Relaxed point defects in Zr5Sn3Cu (P63/mcm)

Each is one defect in a periodic cell, named by the atoms that it adds and removes. Nearby atoms may have rearranged, and its site needn't be the most stable one. Unless it was free, the lattice is the bulk crystal's, which may come from another functional.

One Zr vacancy (Cu6Sn18Zr29), relaxed in r2SCAN:
53
Lattice="8.651 0 -5.8692 -4.3255 7.492 -5.8692 4.3255 7.492 5.8692" pbc="T T T"
Cu 5.157 7.492 -9.033
Sn -1.076 7.492 -7.384
Zr 2.085 7.492 -7.365
Sn 6.936 2.93 -7.305
Sn 7.556 7.492 -7.267
Sn 6.936 12.054 -7.305
Zr 5.36 5.515 -7.195
Zr 5.36 9.469 -7.195
Zr 8.662 4.959 -5.843
Zr 8.662 10.025 -5.843
Cu 4.256 7.492 -5.673
Cu -3.504 7.492 -5.606
Zr 7.5 1.824 -4.4
Sn 1.632 2.902 -4.445
Sn 6.021 4.547 -4.359
Zr 3.197 5.477 -4.4
Sn 1.01 7.492 -4.446
Sn 9.659 7.492 -4.365
Zr 3.197 9.507 -4.4
Sn 6.021 10.437 -4.359
Sn 1.632 12.082 -4.445
Zr 7.5 13.16 -4.4
Zr 6.579 7.492 -4.314
Zr 4.275 2.491 -2.941
Zr 8.672 4.936 -2.943
Zr -0.005 5.02 -2.91
Cu 4.232 7.492 -2.883
Zr -0.005 9.964 -2.91
Zr 8.672 10.048 -2.943
Zr 4.275 12.493 -2.941
Zr 1.018 1.946 -1.6
Zr 1.018 13.038 -1.6
Sn 6.919 2.904 -1.478
Sn 2.645 4.595 -1.471
Zr 5.472 5.581 -1.48
Zr 1.936 7.492 -1.514
Sn 7.764 7.492 -1.495
Zr 5.472 9.403 -1.48
Sn 2.645 10.389 -1.471
Sn 6.919 12.08 -1.478
Zr 10.884 7.492 -1.382
Zr 4.3 2.467 -0.02
Zr 8.626 4.981 -0.003
Cu 4.161 7.492 -0.013
Zr 8.626 10.003 -0.003
Zr 4.3 12.517 -0.02
Zr 6.54 7.492 1.352
Sn 1.648 2.586 1.474
Zr 3.113 5.361 1.48
Sn 9.546 7.492 1.475
Zr 3.113 9.623 1.48
Sn 1.648 12.398 1.474
Cu 4.172 7.492 2.591

One Cu vacancy (Cu5Sn18Zr30), relaxed in r2SCAN:
53
Lattice="8.651 0 -5.8692 -4.3255 7.492 -5.8692 4.3255 7.492 5.8692" pbc="T T T"
Cu 4.325 7.492 -8.572
Sn 6.984 2.887 -7.335
Zr 5.484 5.486 -7.312
Sn -0.992 7.492 -7.335
Zr 2.009 7.492 -7.312
Zr 5.484 9.498 -7.312
Sn 6.984 12.097 -7.335
Zr 4.324 2.498 -5.869
Zr 0.002 4.994 -5.869
Cu 4.325 7.492 -5.854
Zr 7.575 1.864 -4.425
Sn 1.665 2.885 -4.388
Sn 6.018 4.561 -4.391
Zr 3.19 5.525 -4.396
Zr -2.174 7.492 -4.425
Sn 0.941 7.492 -4.391
Zr 6.597 7.492 -4.396
Sn 9.646 7.492 -4.388
Zr 3.19 9.459 -4.396
Sn 6.018 10.423 -4.391
Sn 1.665 12.099 -4.388
Zr 7.575 13.12 -4.425
Zr 4.325 2.49 -2.935
Zr -0.007 4.991 -2.935
Zr 8.658 4.991 -2.935
Cu 4.325 7.492 -2.935
Zr -0.007 9.993 -2.935
Zr 8.658 9.993 -2.935
Zr 4.325 12.494 -2.935
Sn 6.986 2.885 -1.481
Sn 2.633 4.561 -1.478
Zr 5.461 5.525 -1.474
Sn -0.995 7.492 -1.481
Zr 2.054 7.492 -1.474
Sn 7.71 7.492 -1.478
Zr 5.461 9.459 -1.474
Sn 2.633 10.423 -1.478
Sn 6.986 12.099 -1.481
Zr 1.076 1.864 -1.444
Zr 10.825 7.492 -1.444
Zr 1.076 13.12 -1.444
Zr 4.327 2.498 0
Zr 0 4.997 0
Zr 8.649 4.994 0
Cu 4.325 7.492 -0.015
Zr 0 9.987 0
Zr 3.167 5.486 1.443
Zr 6.642 7.492 1.443
Zr 3.167 9.498 1.443
Sn 1.667 2.887 1.466
Sn 9.643 7.492 1.466
Sn 1.667 12.097 1.466
Cu 4.325 7.492 2.702

One Sn vacancy (Cu6Sn17Zr30), relaxed in r2SCAN:
53
Lattice="8.651 0 -5.8692 -4.3255 7.492 -5.8692 4.3255 7.492 5.8692" pbc="T T T"
Cu 4.382 7.492 -8.904
Sn 6.963 2.919 -7.358
Zr 2.054 7.492 -7.431
Sn 6.963 12.065 -7.358
Zr 5.466 5.574 -7.34
Sn -0.98 7.492 -7.307
Zr 5.466 9.41 -7.34
Zr 4.315 2.508 -5.874
Zr 0.022 5.016 -5.88
Cu 4.209 7.492 -5.857
Zr 0.022 9.968 -5.88
Cu -4.216 7.492 -5.739
Zr 7.495 1.986 -4.428
Sn 1.663 2.896 -4.405
Sn 5.957 4.62 -4.407
Zr 3.129 5.566 -4.396
Zr -1.911 7.492 -4.372
Zr 6.566 7.492 -4.429
Sn 9.616 7.492 -4.358
Zr 3.129 9.418 -4.396
Sn 5.957 10.364 -4.407
Sn 1.663 12.088 -4.405
Zr 7.495 12.998 -4.428
Zr 4.323 2.5 -2.928
Zr 0.027 5.025 -2.935
Zr 8.64 4.971 -2.95
Cu 4.223 7.492 -2.928
Zr 0.027 9.959 -2.935
Zr 8.64 10.013 -2.95
Zr 4.323 12.484 -2.928
Zr 1.098 1.952 -1.481
Sn 6.99 2.879 -1.472
Sn 2.672 4.604 -1.456
Zr 5.492 5.552 -1.471
Sn -0.948 7.492 -1.478
Sn 7.716 7.492 -1.489
Zr 10.798 7.492 -1.463
Zr 5.492 9.431 -1.471
Sn 2.672 10.38 -1.456
Sn 6.99 12.105 -1.472
Zr 1.098 13.032 -1.481
Zr 2.044 7.492 -1.386
Zr -0.001 4.986 -0.004
Zr 8.641 4.984 -0.005
Cu 4.335 7.492 0.01
Zr -0.001 9.998 -0.004
Sn 9.636 7.492 1.422
Sn 1.68 2.868 1.458
Zr 3.175 5.52 1.472
Zr 6.624 7.492 1.457
Zr 3.175 9.464 1.472
Sn 1.68 12.116 1.458
Cu 4.357 7.492 2.843
